Relaxed structures: amorphous SiO2/HfO2 with an oxide layer of 75% Y and 25% Ca

Each slab has the added oxide between SiO2 below and HfO2 above. Learned potentials melted, quenched and relaxed it. DFT then relaxed only its middle, for up to 12 steps.

A slab (Ca2Hf24O107Si24Y6), relaxed in r2SCAN:
163
Lattice="10.5 0 0 0 10.5 0 0 0 29" pbc="T T F"
O 0.076 7.246 5.08
O 2.615 6.814 5.256
O 7.717 6.801 5.61
O 5.443 2.107 5.747
O 3.907 4.44 5.661
O 1.752 9.341 5.722
O 6.523 4.466 5.798
Si 1.427 7.761 5.832
O 3.986 0.092 5.907
O 5.176 6.732 5.899
Si 9.23 7.217 6.01
Si 3.738 6.014 6.089
O 6.92 10.473 6.092
Si 5.208 3.607 6.224
O 9.103 8.836 6.195
Si 5.449 0.635 6.426
Si 6.545 5.991 6.365
Si 2.524 10.424 6.654
O 1.488 1.186 6.88
Si 8.323 10.082 6.863
O 9.348 0.839 7.065
O 10.342 3.313 7.094
O 9.539 5.99 7.054
O 1.266 7.563 7.449
Si 0.108 1.765 7.574
O 3.376 6.123 7.674
O 5.057 3.62 7.84
Si 10.142 4.735 7.874
O 5.37 0.556 8.046
O 6.45 5.825 8.016
O 2.964 9.984 8.173
O 7.96 9.428 8.29
Si 2.001 6.512 8.445
O 1.083 5.178 8.485
Si 5.653 4.68 8.903
Si 4.172 0.146 9.051
O 0.065 1.667 9.176
O 9.303 4.783 9.256
O 6.914 3.763 9.507
O 8.324 7.241 9.588
O 3.542 1.468 9.838
Si 8.106 8.845 9.786
O 2.412 7.007 9.88
O 4.565 9.547 10.121
O 4.885 5.078 10.276
Si 9.146 6.06 10.274
O 9.446 9.394 10.449
Si 10.441 2.007 10.758
O 6.94 9.144 10.839
Si 7.758 3.791 10.875
O 1.387 2.747 11.036
O 8.984 2.733 11.006
O 0.003 6.62 10.966
Si 2.868 2.054 11.194
Si 1.529 7.34 11.175
O 1.353 8.951 11.166
O 8.237 5.293 11.382
Si 5.434 9.218 11.465
O 0.013 0.742 11.747
Si 10.449 9.622 11.69
O 3.811 3.245 11.821
Si 4.996 4.373 11.758
O 6.499 3.609 11.987
O 4.953 7.94 12.242
O 2.818 0.981 12.399
O 5.278 0.025 12.462
O 2.045 6.696 12.519
O 4.736 5.17 13.113
O 10.19 8.958 13.125
Si 4.001 0.391 13.411
Ca 10.418 6.503 13.514
O 9.591 4.146 13.556
Y 3.736 7.362 13.954
Y 7.414 3.902 14.235
O 3.298 9.652 14.176
O 4.338 1.617 14.427
Y 3.453 3.744 14.403
O 0.128 1.834 14.818
Si 10.41 3.455 14.773
Y 0.993 9.746 14.912
O 7.51 1.882 14.964
O 1.297 4.266 15.039
O 1.678 7.637 15.019
O 7.275 5.739 15.355
O 3.406 5.598 15.498
O 5.351 3.691 15.588
O 10.02 6.458 15.642
O 5.767 10.14 15.815
O 9.277 3.62 16.009
O 4.967 7.63 15.986
Hf 5.809 1.583 16.12
O 9.591 9.985 16.126
Hf 9.158 1.424 16.341
Hf 1.444 6.21 16.383
Hf 5.355 5.641 16.454
Ca 7.52 8.93 16.526
O 2.163 9.891 16.765
Hf 8.734 5.534 16.875
Hf 4.118 9.476 16.915
O 4.387 0.998 17.491
O 7.419 1.391 17.467
O 6.98 4.743 17.688
O 10.48 1.39 17.849
O 7.962 7.156 17.822
O 0.079 5.313 17.853
O 4.198 5.552 18.028
O 1.462 7.482 17.967
Y 0.722 9.831 18.489
O 4.222 8.497 18.621
O 7.385 9.536 18.815
O 1.937 3.144 19.401
Hf 7.338 1.072 19.514
Y 3.794 1.909 19.483
O 5.96 2.863 19.484
O 8.816 3.108 19.495
Hf 0.401 6.516 19.457
Hf 4.017 6.767 19.527
O 9.893 8.3 19.489
Hf 7.221 4.303 19.599
Hf 0.26 2.256 19.671
Hf 7.966 7.888 19.667
O 1.867 0.524 19.93
O 9.254 0.566 20.132
O 8.96 5.861 20.06
O 2.219 6.008 20.116
O 5.841 5.963 20.099
O 5.584 0.458 20.183
O 0.403 1.843 21.736
O 3.893 1.843 21.735
O 7.399 1.839 21.733
O 0.406 7.091 21.717
O 3.889 7.091 21.718
O 7.399 7.085 21.715
O 0.401 4.561 21.929
O 3.901 4.562 21.929
O 7.4 4.556 21.919
O 0.404 9.815 21.919
O 3.899 9.816 21.919
O 7.401 9.811 21.912
Hf 2.151 0.434 22.216
Hf 5.651 0.429 22.211
Hf 9.152 0.428 22.212
Hf 2.151 5.678 22.207
Hf 5.652 5.673 22.203
Hf 9.151 5.672 22.203
Hf 0.401 3.091 23.323
Hf 3.901 3.092 23.322
Hf 7.401 3.09 23.319
Hf 0.403 8.338 23.303
Hf 3.899 8.34 23.304
Hf 7.401 8.337 23.298
O 2.15 1.796 23.698
O 5.651 1.793 23.689
O 9.151 1.791 23.691
O 2.151 4.241 23.742
O 5.654 4.238 23.741
O 9.147 4.237 23.74
O 2.149 7.046 23.682
O 5.649 7.044 23.669
O 9.152 7.041 23.671
O 2.151 9.489 23.735
O 5.653 9.484 23.73
O 9.15 9.482 23.728

A slab (Ca2Hf24O107Si24Y6), relaxed in r2SCAN:
163
Lattice="10.5 0 0 0 10.5 0 0 0 29" pbc="T T F"
O 3.533 9.895 5.219
O 1.272 0.677 5.308
O 3.287 2.171 5.275
O 3.229 7.18 5.569
O 9.991 2.781 5.662
Si 2.821 0.724 5.822
O 2.45 4.68 5.786
O 9.232 0.253 6.011
O 5.011 3.895 5.963
Si 0.002 1.269 6.069
O 7.404 2.807 6.119
Si 3.462 3.5 6.182
Si 3.416 8.642 6.25
Si 2.376 6.126 6.48
Si 8.826 3.444 6.59
O 0.836 6.633 6.642
O 8.62 5.064 6.689
Si 6.089 3.212 6.966
O 1.993 8.897 7.046
O 7.237 9.408 7.137
O 4.726 8.61 7.183
Si 8.752 9.887 7.311
O 3.221 0.674 7.428
O 6.768 6.92 7.383
O 9.786 8.64 7.483
O 0.48 1.343 7.629
Si 0.744 7.982 7.572
O 5.498 1.942 7.788
O 3.233 3.182 7.781
Si 7.53 5.58 7.805
Si 6.188 8.374 7.801
O 6.457 4.384 8.018
O 3.021 6.167 7.995
O 9.069 2.975 8.132
Si 3.953 1.817 8.33
O 8.807 0.345 8.63
Si 9.789 1.639 8.689
O 1.035 7.612 9.111
O 8.159 6.018 9.23
O 6.654 8.358 9.379
Si 2.476 6.701 9.453
O 3.865 1.63 9.89
O 3.495 7.89 9.916
Si 7.625 7.254 10.193
O 10.062 1.716 10.3
O 2.026 5.655 10.522
Ca 10.463 9.364 10.532
O 8.982 7.781 10.883
O 6.555 6.609 11.248
Si 4.133 1.145 11.417
Si 3.231 8.553 11.407
O 3.79 10.081 11.418
Ca 0.404 6.487 11.707
O 1.658 8.449 11.709
Si 9.436 1.478 11.849
O 5.599 1.586 11.909
O 9.398 10.427 12.13
O 8.035 2.156 12.28
O 3.126 1.95 12.385
Si 5.844 7.585 12.371
O 4.214 7.699 12.39
O 6.558 9.002 12.382
O 9.613 4.916 12.628
O 0.046 2.29 12.789
Si 6.597 2.065 13.104
Si 10.23 3.761 13.528
O 6.198 6.769 13.725
O 6.364 3.544 13.761
Y 8.053 9.448 13.835
O 1.565 0.021 13.898
Hf 2.063 1.962 13.96
O 1.284 3.927 14.006
Y 7.836 5.411 14.002
O 6.508 0.979 14.335
O 9.144 7.551 14.507
O 9.204 3.575 14.75
O 9.576 0.198 14.977
O 0.815 6.301 15.064
Si 0.622 10.292 15.183
O 3.197 2.769 15.405
O 3.956 5.462 15.358
O 6.8 9.005 15.592
Y 5.215 3.762 15.693
Hf 2.064 4.925 15.75
Y 5.293 7.362 15.653
Si 10.294 7.405 15.652
O 0.745 8.799 15.869
O 6.934 5.618 15.998
O 1.171 1.089 16.077
O 4.176 9.318 16.183
Hf 5.835 0.062 16.261
Y 9.452 2.056 16.392
O 1.066 3.567 16.868
O 7.437 1.23 16.993
O 9.716 7.018 17.13
O 4.453 1.404 17.323
O 2.208 6.26 17.422
Hf 2.433 2.09 17.514
O 6.195 3.763 17.604
O 8.976 3.835 17.718
O 4.658 7.182 17.723
Y 2.724 8.496 17.719
O 9.667 0.39 17.947
Hf 7.56 5.259 17.903
O 3.424 3.997 17.955
O 2.398 0.154 18.425
O 6.109 9.909 18.361
O 7.444 7.314 18.535
Si 2.599 5.283 18.661
Hf 7.76 0.608 18.868
O 0.966 2.123 19.04
O 0.757 8.635 18.997
Hf 9.512 7.521 19.086
Hf 4.513 0.396 19.223
Hf 5.154 3.549 19.291
Hf 10.214 3.722 19.303
Hf 0.437 0.124 19.376
O 1.228 4.997 19.41
Hf 5.57 7.291 19.376
O 6.158 1.794 19.531
O 6.221 5.338 19.519
O 9.044 5.572 19.682
O 3.95 8.944 19.703
O 8.907 2.06 19.846
O 3.6 2.165 19.776
O 3.697 5.743 19.762
O 8.773 9.318 19.789
O 4.886 0.33 21.405
O 10.138 0.32 21.419
O 4.887 3.827 21.405
O 10.14 3.822 21.421
O 4.888 7.329 21.401
O 10.139 7.324 21.422
O 2.359 0.324 21.6
O 7.612 0.333 21.612
O 2.362 3.827 21.603
O 7.613 3.83 21.61
O 2.359 7.327 21.599
O 7.615 7.332 21.61
Hf 3.479 2.076 21.886
Hf 8.73 2.08 21.906
Hf 3.478 5.579 21.886
Hf 8.73 5.58 21.906
Hf 3.478 9.077 21.884
Hf 8.73 9.082 21.904
Hf 0.897 0.322 22.999
Hf 6.138 0.332 22.994
Hf 0.899 3.823 23.001
Hf 6.14 3.831 22.993
Hf 0.898 7.324 23
Hf 6.14 7.331 22.99
O 2.049 2.073 23.418
O 4.848 2.083 23.362
O 7.29 2.083 23.428
O 10.107 2.074 23.374
O 2.045 5.578 23.418
O 4.847 5.584 23.36
O 7.287 5.582 23.423
O 10.102 5.572 23.379
O 2.046 9.071 23.418
O 4.847 9.081 23.358
O 7.287 9.083 23.424
O 10.103 9.08 23.378

A slab (Ca2Hf24O107Si24Y6), relaxed in r2SCAN:
163
Lattice="10.5 0 0 0 10.5 0 0 0 29" pbc="T T F"
O 6.418 1.572 5.26
O 6.151 4.342 5.286
O 4.098 6.416 5.261
O 1.29 6.825 5.305
O 8.534 3.008 5.433
O 9.166 7.465 5.405
O 7.341 9.453 5.567
O 0.769 2.7 5.832
Si 6.956 3.012 5.829
O 6.619 6.899 5.837
O 4.811 10.078 5.825
O 10.021 4.987 5.895
Si 5.498 5.743 5.893
Si 6.309 0.128 6.019
Si 10.364 6.546 6.035
Si 2.75 7.057 6
Si 7.791 7.989 6.12
Si 9.867 3.431 6.24
O 2.774 8.665 6.231
O 2.642 0.963 6.29
Si 3.431 10.082 6.654
Si 2.055 2.389 6.788
O 3.116 3.634 6.809
O 5.06 5.32 7.4
O 2.64 6.227 7.394
O 6.863 2.955 7.463
O 6.517 0.387 7.604
O 10.346 6.828 7.646
O 8.091 8.083 7.727
O 9.66 3.035 7.815
Si 3.524 4.917 7.753
O 1.585 2.335 8.346
O 3.594 10.123 8.26
Si 6.589 1.735 8.49
Si 9.029 7.041 8.567
O 8.13 5.674 8.74
Si 0.291 3.1 8.978
O 3.269 4.698 9.333
O 5.179 1.421 9.422
O 0.688 4.616 9.424
O 7.817 1.617 9.488
Si 4.46 10.346 9.632
O 9.43 7.806 9.921
O 5.662 9.261 9.928
O 6.162 4.137 10.007
Si 7.222 5.313 10.105
Si 1.941 5.405 10.115
O 10.275 2.277 10.24
O 1.916 6.968 10.296
O 6.503 6.744 10.491
Si 8.928 1.464 10.621
O 9.359 10.42 10.714
Ca 4.438 3.182 10.817
O 3.394 10.271 10.812
Si 6.208 8.23 11.098
Si 9.184 8.854 11.125
O 8.311 4.883 11.293
O 2.254 4.674 11.562
Y 2.118 8.694 11.706
O 7.666 8.739 11.685
O 8.36 2.219 11.94
O 5.202 8.175 12.337
O 10.291 8.565 12.258
Si 8.628 3.767 12.428
O 10.217 3.852 12.841
O 1.552 0.014 13.008
O 3.234 2.316 13.02
Si 2.64 5.345 12.979
O 2.782 6.93 13.039
O 4.189 4.723 13.275
O 5.703 2.45 13.579
Si 2.234 1.213 13.752
O 7.856 3.982 13.813
Si 4.343 3.174 13.939
O 1.714 4.814 14.174
Y 4.789 7.13 14.164
Si 0.439 3.805 14.277
Y 9.64 9.266 14.337
O 1.19 2.32 14.524
O 8.567 0.674 14.629
Hf 7.208 2.042 14.924
O 3.05 0.695 15.082
O 9.032 7.45 15.295
O 3.964 3.359 15.497
Y 8.049 5.531 15.527
O 0.869 8.703 15.508
O 10.138 4.156 15.603
O 6.055 6.395 15.713
O 3.832 8.149 15.719
O 6.062 1.12 16.221
O 6.978 3.638 16.221
Hf 2.477 9.498 16.24
Hf 2.362 2.368 16.468
O 1.285 0.759 16.842
Y 10.314 7.476 17.237
Hf 5.391 3.833 17.384
O 3.858 5.371 17.624
O 8.788 5.876 17.645
Y 5.298 7.311 17.618
O 3.879 1.992 17.732
O 6.469 9.204 17.714
O 3.855 9.681 17.835
Ca 10.149 4.088 17.921
O 9.211 9.298 17.856
Hf 5.517 0.466 18.001
O 9.255 1.927 17.962
O 1.4 8.916 18.081
O 1.646 3.116 18.173
Hf 10.409 0.311 18.305
O 6.284 5.227 18.42
O 1.049 5.925 18.427
O 6.213 2.508 18.643
Hf 2.769 5.635 19.234
Hf 7.777 9.078 19.363
Hf 2.814 2.123 19.539
Hf 7.961 2.061 19.506
Hf 7.872 5.875 19.472
O 6.592 7.46 19.538
Hf 2.741 9.364 19.486
O 6.783 0.343 19.606
O 1.47 0.555 19.619
O 3.577 7.455 19.712
O 8.828 3.959 19.894
O 9.14 7.466 19.942
O 9.238 0.391 20.015
O 4.023 0.493 19.966
O 3.672 3.909 19.976
O 2.673 2.192 21.606
O 7.923 2.192 21.609
O 2.673 5.694 21.607
O 7.923 5.693 21.609
O 2.674 9.192 21.606
O 7.923 9.19 21.608
O 5.202 2.191 21.804
O 10.45 2.189 21.809
O 5.202 5.69 21.803
O 10.451 5.689 21.807
O 5.201 9.191 21.803
O 10.451 9.189 21.806
Hf 4.09 0.442 22.091
Hf 9.34 0.437 22.093
Hf 4.09 3.942 22.09
Hf 9.339 3.938 22.095
Hf 4.089 7.441 22.089
Hf 9.339 7.438 22.094
Hf 1.426 2.188 23.194
Hf 6.675 2.19 23.194
Hf 1.427 5.688 23.194
Hf 6.676 5.69 23.194
Hf 1.428 9.187 23.193
Hf 6.675 9.19 23.193
O 0.281 0.437 23.619
O 2.723 0.44 23.563
O 5.53 0.441 23.616
O 7.972 0.439 23.566
O 0.281 3.939 23.622
O 2.722 3.941 23.562
O 5.53 3.942 23.617
O 7.971 3.942 23.567
O 0.283 7.438 23.619
O 2.723 7.441 23.565
O 5.531 7.441 23.615
O 7.972 7.441 23.568

A slab (Ca2Hf24O107Si24Y6), relaxed in r2SCAN:
163
Lattice="10.5 0 0 0 10.5 0 0 0 29" pbc="T T F"
O 2.559 4.74 5.327
O 4.433 6.752 5.341
O 5.259 4.156 5.397
O 10.474 4.151 5.664
Si 4.066 5.213 5.775
O 2.59 8.597 5.774
O 5.133 9.379 5.837
O 5.955 1.586 5.881
O 7.864 3.404 6.074
O 10.284 9.016 6.052
Si 4.122 8.143 6.18
Si 6.244 3.152 6.261
Si 1.242 4.993 6.279
O 0.971 6.608 6.31
O 7.634 10.082 6.338
Si 6.064 0.06 6.495
Si 1.165 8.214 6.481
Si 9.262 3.897 6.739
Si 8.955 9.348 6.977
O 3.843 5.244 7.374
O 9.126 5.378 7.381
O 8.441 7.936 7.551
O 5.896 3.523 7.807
O 1.379 4.453 7.83
O 4.256 7.725 7.778
O 5.434 0.229 7.995
O 9.848 2.943 7.953
O 1.408 8.662 8.014
O 6.817 6.023 8.155
Si 8.358 6.497 8.231
O 9.446 10.3 8.191
Si 3.867 6.323 8.568
Si 0.545 3.571 8.928
Si 6.134 4.733 8.868
O 2.493 6.584 9.284
Si 5.869 0.558 9.537
Si 2.051 8.152 9.455
O 7.461 0.935 9.552
O 4.825 5.393 9.583
Si 8.955 0.295 9.674
O 7.287 4.157 9.83
O 8.739 6.458 9.797
O 1.713 3.194 9.952
O 9.982 4.232 10.071
O 3.32 8.929 10.125
O 4.838 1.641 10.238
O 10.002 1.395 10.288
O 5.819 9.668 10.347
Si 8.576 4.927 10.521
O 0.979 7.951 10.623
O 9.011 9.566 10.789
Si 4.664 8.781 11.096
O 5.328 7.343 11.274
Si 1.73 3.893 11.458
Si 4.408 2.39 11.65
O 3.358 3.712 11.698
O 1.227 5.434 11.722
Ca 7.608 7.611 11.814
Si 10.144 1.663 11.913
O 8.055 5.278 11.959
Si 1.063 7.098 12.036
O 5.741 3.063 12.209
Ca 5.432 5.339 12.24
O 0.869 2.726 12.286
Si 9.639 9.433 12.349
O 0.183 0.196 12.518
O 8.772 2.07 12.566
O 10.129 7.839 12.563
O 4.493 9.422 12.55
O 3.63 1.373 12.665
O 2.128 7.464 13.132
O 8.386 9.43 13.323
Si 4.344 0.132 13.62
Y 7.084 2.498 13.788
O 7.24 6.872 13.838
O 5.749 0.758 14.08
Y 1.928 1.824 14.419
O 5.802 4.696 14.508
O 1.875 4.044 14.628
O 3.097 10.187 14.567
O 8.331 4.344 14.711
Si 7.205 5.547 14.77
Y 1.917 8.242 15.19
Y 8.562 8.484 15.331
O 0.03 2.161 15.463
Y 10.414 4.388 15.588
O 10.474 9.629 15.573
O 3.613 2.125 15.66
O 0 6.843 15.748
Y 3.763 4.372 15.752
O 3.102 6.54 16.066
O 7.44 6.34 16.175
O 8.079 0.077 16.529
Hf 10.073 0.713 16.743
O 1.657 0.63 17.424
O 5.155 0.276 17.545
O 5.42 2.827 17.524
O 2.435 3.489 17.465
Hf 3.491 1.587 17.626
O 8.711 2.379 17.566
O 5.1 5.467 17.579
O 1.733 8.305 17.55
O 9.625 5.073 17.747
Hf 0.004 6.926 17.748
O 8.632 7.976 17.694
Hf 6.894 1.302 17.793
O 5.195 8.026 17.75
Hf 6.748 6.7 17.979
Hf 3.436 6.735 18.057
O 1.544 5.842 18.381
O 10.136 10.44 18.721
Hf 8.787 3.721 19.022
Hf 1.61 9.655 19.017
Hf 5.321 4.029 19.14
O 7.147 5.065 19.09
O 3.379 0.028 19.19
Hf 5.101 9.456 19.164
O 7.047 10.388 19.206
Hf 1.967 4.09 19.277
Hf 8.679 9.193 19.33
O 3.66 5.195 19.507
O 3.586 2.648 19.556
O 7.007 2.579 19.561
O 0.114 3.134 19.619
O 10.499 8.048 19.587
O 3.462 8.079 19.619
O 6.993 7.902 19.651
O 1.779 0.95 21.226
O 5.277 0.951 21.225
O 8.78 0.951 21.226
O 1.777 6.201 21.224
O 5.279 6.202 21.224
O 8.78 6.201 21.223
O 1.779 3.476 21.418
O 5.279 3.477 21.42
O 8.776 3.477 21.417
O 1.778 8.728 21.416
O 5.278 8.728 21.419
O 8.778 8.727 21.417
Hf 0.027 2.361 21.707
Hf 3.528 2.361 21.708
Hf 7.027 2.362 21.709
Hf 0.027 7.612 21.706
Hf 3.527 7.612 21.706
Hf 7.027 7.612 21.707
Hf 1.779 4.947 22.807
Hf 5.279 4.948 22.807
Hf 8.778 4.948 22.807
Hf 1.778 10.197 22.808
Hf 5.279 10.198 22.809
Hf 8.779 10.197 22.809
O 0.029 0.992 23.183
O 3.528 0.991 23.184
O 7.028 0.99 23.183
O 0.027 3.8 23.23
O 3.528 3.8 23.233
O 7.027 3.8 23.236
O 0.027 6.242 23.18
O 3.527 6.242 23.18
O 7.03 6.241 23.18
O 0.028 9.049 23.232
O 3.527 9.05 23.232
O 7.029 9.049 23.234

A slab (Ca2Hf24O107Si24Y6), relaxed in r2SCAN:
163
Lattice="10.5 0 0 0 10.5 0 0 0 29" pbc="T T F"
O 8.712 0.802 5.294
O 0.924 1.578 5.409
O 3.072 6.178 5.45
O 3.571 0.845 5.461
O 9.361 3.34 5.536
O 2.744 3.464 5.55
O 8.337 8.736 5.735
O 6.132 10.405 5.692
Si 9.87 1.815 5.873
O 0.664 5.128 5.857
O 8.807 6.131 5.945
O 4.128 8.732 5.92
Si 2.43 1.911 5.978
Si 7.721 10.218 6.037
Si 2.249 4.91 6.098
Si 4.583 10.281 6.219
Si 9.651 4.77 6.279
Si 3.612 7.319 6.506
Si 8.448 7.494 6.776
O 4.711 6.505 7.384
O 9.931 1.533 7.477
O 7.008 7.413 7.47
O 2.352 7.602 7.516
O 2.51 1.845 7.605
O 7.852 10.403 7.65
O 2.392 4.998 7.723
O 4.439 0.126 7.822
O 9.295 4.494 7.852
O 7.606 2.42 8.146
O 9.434 7.773 8.053
O 6.715 4.896 8.234
Si 6.062 6.389 8.244
Si 8.604 1.15 8.331
Si 3.667 1.329 8.623
Si 7.96 3.932 8.604
Si 2.115 6.365 8.554
O 4.771 2.489 8.999
O 0.654 6.292 9.234
Si 9.869 7.247 9.504
O 3.112 6.44 9.809
O 5.722 6.795 9.766
O 3.136 0.466 9.859
O 9.007 0.819 9.854
O 8.243 4.026 10.182
O 8.673 6.497 10.268
O 10.332 8.493 10.43
Si 4.622 3.02 10.6
O 0.93 1.566 10.728
Si 4.471 6.283 10.65
O 4.641 4.622 10.9
Si 2.415 1.047 11.169
Si 9.839 1.249 11.18
O 3.142 2.574 11.265
Si 8.426 5.231 11.303
O 5.705 2.173 11.444
O 9.425 2.547 11.929
Y 0.886 3.647 11.961
O 4.36 7.088 12.03
Si 9.958 8.861 11.958
O 9.778 5.174 12.249
O 10.091 10.479 12.171
O 7.175 5.264 12.294
O 8.383 8.633 12.271
O 2.54 10.474 12.317
O 7.171 0.443 12.785
Si 6.002 1.584 12.942
O 1.994 5.157 12.923
Y 4.293 9.187 13.037
O 0.443 8.245 13.052
Ca 4.095 5.298 13.434
Si 7.593 9.494 13.409
O 4.765 0.848 13.684
O 1.089 2.251 13.702
O 6.328 8.572 13.84
O 6.301 2.8 13.953
Y 0.494 6.287 14.019
Ca 1.076 10.284 14.192
Y 7.726 4.576 14.281
O 9.13 2.936 14.773
O 8.906 6.407 14.801
O 3.188 8.987 14.755
O 8.416 9.537 14.823
Si 0.233 2.715 14.989
O 4 4.245 15.376
O 0.805 4.167 15.494
O 6.358 6.013 15.468
O 2.139 6.423 15.576
Hf 7.582 7.697 15.57
Y 4.92 2.255 15.706
O 0.219 1.421 16.013
O 0.835 8.821 16.042
Y 8.206 1.671 16.352
O 6.728 3.486 16.394
Hf 2.728 8.097 16.422
O 6.175 0.579 16.523
Hf 2.444 4.635 16.605
O 6.027 8.386 16.681
Hf 5.673 5.074 17.13
O 2.095 2.726 17.408
O 8.761 7.555 17.43
Si 5.657 9.778 17.381
O 3.997 6.52 17.452
O 4.001 9.911 17.524
O 9.436 3.079 17.715
O 4.399 3.619 17.704
O 9.228 0.101 17.765
Hf 10.461 8.84 17.795
Hf 0.483 1.694 18.157
O 1.602 7.717 18.298
O 1.288 10.299 18.376
O 2.04 5.016 18.636
O 7.07 5.314 18.638
O 7.197 1.886 18.823
O 6.447 9.697 18.82
Hf 8.302 3.454 19.246
Hf 3.15 3.312 19.288
Hf 3.096 6.699 19.309
Hf 8.341 6.793 19.289
Hf 3.078 0.007 19.367
Hf 8.05 0.168 19.402
O 1.777 1.824 19.706
O 9.32 8.657 19.748
O 4.291 1.572 19.778
O 9.441 5.277 19.776
O 9.53 1.74 19.872
O 4.256 5.128 19.899
O 3.852 8.632 19.857
O 3.009 3.417 21.458
O 8.263 3.435 21.458
O 3.014 6.906 21.464
O 8.266 6.934 21.456
O 3.008 10.429 21.467
O 8.261 10.424 21.466
O 5.538 3.426 21.646
O 5.539 6.922 21.647
O 0.286 3.428 21.66
O 0.293 6.929 21.657
O 0.287 10.425 21.672
O 5.533 10.427 21.661
Hf 4.417 1.677 21.948
Hf 4.418 5.172 21.942
Hf 9.673 5.18 21.943
Hf 4.425 8.671 21.945
Hf 9.674 1.678 21.95
Hf 9.673 8.675 21.955
Hf 1.757 3.424 23.047
Hf 7.002 3.43 23.038
Hf 1.757 6.92 23.049
Hf 7.007 6.926 23.038
Hf 7.005 10.427 23.046
Hf 1.758 10.424 23.055
O 3.048 1.677 23.424
O 8.293 1.684 23.412
O 3.047 5.163 23.418
O 8.294 5.184 23.409
O 3.049 8.668 23.412
O 8.297 8.677 23.422
O 0.607 1.678 23.48
O 5.855 1.683 23.471
O 0.604 5.178 23.476
O 5.852 5.177 23.467
O 0.609 8.67 23.486
O 5.858 8.673 23.47

A slab (Ca2Hf24O107Si24Y6), relaxed in r2SCAN:
163
Lattice="10.5 0 0 0 10.5 0 0 0 29" pbc="T T F"
O 4.519 5.859 5.177
O 6.736 7.377 5.316
O 4.384 8.617 5.278
O 4.951 3.143 5.511
O 5.227 0.574 5.713
O 8.844 5.83 5.654
Si 5.155 7.275 5.699
O 8.979 3.137 5.853
O 2.621 10.382 5.965
O 0.638 4.596 6.11
Si 4.517 4.554 6.168
Si 4.161 9.939 6.185
Si 8.043 7.101 6.25
O 9.036 8.365 6.312
O 8.569 0.456 6.359
O 1.422 2.11 6.42
Si 9.541 4.578 6.369
Si 5.426 1.963 6.528
Si 8.461 1.982 6.875
O 3.075 4.313 6.861
Si 1.598 0.597 7.001
Si 1.624 3.633 6.975
O 6.899 2.22 7.094
Si 9.264 9.726 7.149
O 0.322 10.137 7.194
O 5.689 4.797 7.275
O 5.017 7.252 7.326
O 7.51 6.721 7.748
O 4.37 9.854 7.824
O 4.508 1.939 7.882
O 9.303 4.631 8.003
Si 6.006 6.187 8.047
O 9.339 2.092 8.256
O 2.257 0.732 8.479
O 1.1 3.578 8.528
O 8.564 9.489 8.616
Si 3.866 0.668 8.666
Si 10.008 3.449 8.888
O 5.846 6.061 9.631
O 4.266 0.595 10.237
O 10.451 8.698 10.152
Si 8.937 9.336 10.154
O 9.833 3.62 10.46
O 9.157 0.408 10.684
O 3.746 5.011 10.886
Si 5.139 5.861 11.035
O 2.208 8.073 11.239
O 8.017 8.542 11.168
O 5.602 2.402 11.57
Si 0.735 8.645 11.552
Si 4.898 0.92 11.705
O 4.705 7.273 11.709
Si 0.034 3.622 11.901
O 1.627 3.849 11.89
Si 9.882 0.606 12.087
O 6.072 4.971 12.061
O 0.836 10.298 12.059
Si 2.917 4.72 12.256
O 5.908 10.297 12.319
Si 3.253 7.604 12.383
O 10.194 2.144 12.531
Si 5.559 3.557 12.707
O 9.877 4.776 12.783
O 10.446 7.969 12.753
O 3.861 0.979 12.977
O 2.698 6.16 13.001
O 3.967 3.842 13.176
O 8.975 0.049 13.3
Y 8.384 8.31 13.277
O 3.297 8.795 13.457
Y 1.952 0.232 14.1
O 6.181 3.011 14.083
Hf 5.084 9.802 14.098
Si 9.779 4.948 14.4
O 5.774 7.928 14.378
Y 8.067 1.664 14.539
O 8.965 6.359 14.559
O 1.954 2.292 14.845
O 9.036 3.622 14.965
O 6.505 0.303 15.187
Y 4.054 2.616 15.241
O 0.641 5.039 15.249
O 0.88 9.4 15.434
O 3.775 0.252 15.46
O 8.124 8.482 15.576
Hf 5.161 6.869 15.968
Si 8.39 6.954 16.021
Ca 1.474 7.139 16.026
O 4.243 4.963 16.093
O 9.487 1.1 16.167
O 7.076 6.006 16.214
Y 0.408 2.971 16.26
O 3.643 8.124 16.256
Hf 0.134 10.176 17.114
O 1.816 0.857 17.248
O 9.49 6.88 17.195
Y 7.075 9.875 17.154
Hf 3.303 9.9 17.312
O 4.965 2.768 17.499
O 5.96 7.953 17.505
Ca 6.861 4.277 17.655
O 1.926 3.343 17.809
O 9.115 3.436 17.941
O 1.62 8.746 17.869
O 5.116 10.473 17.869
Hf 3.602 4.483 18.032
O 2.441 6.089 18.042
O 9.019 9.396 18.027
O 5.196 5.485 18.719
O 7.156 1.069 18.789
O 0.054 0.895 18.994
Hf 5.114 1.566 19.156
O 7.783 6.074 19.158
Hf 9.085 7.768 19.191
O 3.325 0.606 19.323
Hf 1.814 1.925 19.257
Hf 8.848 1.866 19.366
Hf 5.706 7.267 19.373
Hf 1.867 7.426 19.377
Hf 9.277 4.775 19.489
O 0.121 6.182 19.477
O 3.831 8.129 19.724
O 3.713 3.186 19.782
O 7.554 3.443 19.93
O 7.26 8.534 19.867
O 0.166 3.272 19.976
O 0.253 8.619 19.951
O 2.028 2.001 21.513
O 5.52 1.998 21.515
O 9.015 1.998 21.515
O 2.024 7.257 21.488
O 5.517 7.252 21.493
O 9.016 7.253 21.489
O 2.024 4.527 21.698
O 5.52 4.525 21.709
O 9.02 4.524 21.704
O 2.027 9.784 21.687
O 5.529 9.781 21.69
O 9.024 9.782 21.688
Hf 0.273 3.412 21.996
Hf 3.771 3.409 22.001
Hf 7.269 3.411 22.002
Hf 0.275 8.667 21.967
Hf 3.776 8.664 21.968
Hf 7.275 8.664 21.971
Hf 2.027 0.743 23.091
Hf 5.527 0.743 23.094
Hf 9.025 0.742 23.093
Hf 2.023 6.005 23.077
Hf 5.52 6.005 23.084
Hf 9.022 6.005 23.079
O 0.271 7.297 23.439
O 3.769 7.297 23.446
O 7.269 7.297 23.447
O 0.274 2.038 23.466
O 3.774 2.037 23.475
O 7.269 2.039 23.476
O 0.274 4.857 23.514
O 3.768 4.855 23.521
O 7.272 4.857 23.519
O 0.276 10.095 23.505
O 3.778 10.093 23.505
O 7.279 10.094 23.51
